Relaxed crystal structures

Mo3Mn3B8 (Pmm2), relaxed in r2SCAN:
{"group": "Pmm2", "cell": {"a": 3.027, "b": 3.113, "c": 13.168}, "sites": [["Mo", "1a", 0, 0, 0], ["Mo", "1b", 0, 0.5, 0.3171], ["Mo", "1c", 0.5, 0, 0.8071], ["Mn", "1a", 0, 0, 0.6225], ["Mn", "1d", 0.5, 0.5, 0.1347], ["Mn", "1d", 0.5, 0.5, 0.4992], ["B", "1a", 0, 0, 0.1753], ["B", "1a", 0, 0, 0.4594], ["B", "1b", 0, 0.5, 0.7361], ["B", "1b", 0, 0.5, 0.8749], ["B", "1c", 0.5, 0, 0.248], ["B", "1c", 0.5, 0, 0.3869], ["B", "1d", 0.5, 0.5, 0.664], ["B", "1d", 0.5, 0.5, 0.9501]]}

Mn2MoAl (Fm-3m), relaxed in r2SCAN:
{"group": "Fm-3m", "cell": {"a": 6.141}, "sites": [["Al", "4a", 0, 0, 0], ["Mo", "4b", 0.5, 0.5, 0.5], ["Mn", "8c", 0.25, 0.25, 0.25]]}

Mn2MoGe (I4/mmm), relaxed in r2SCAN:
{"group": "I4/mmm", "cell": {"a": 3.727, "c": 8.208}, "sites": [["Mn", "4d", 0, 0.5, 0.25], ["Mo", "2a", 0, 0, 0], ["Ge", "2b", 0, 0, 0.5]]}
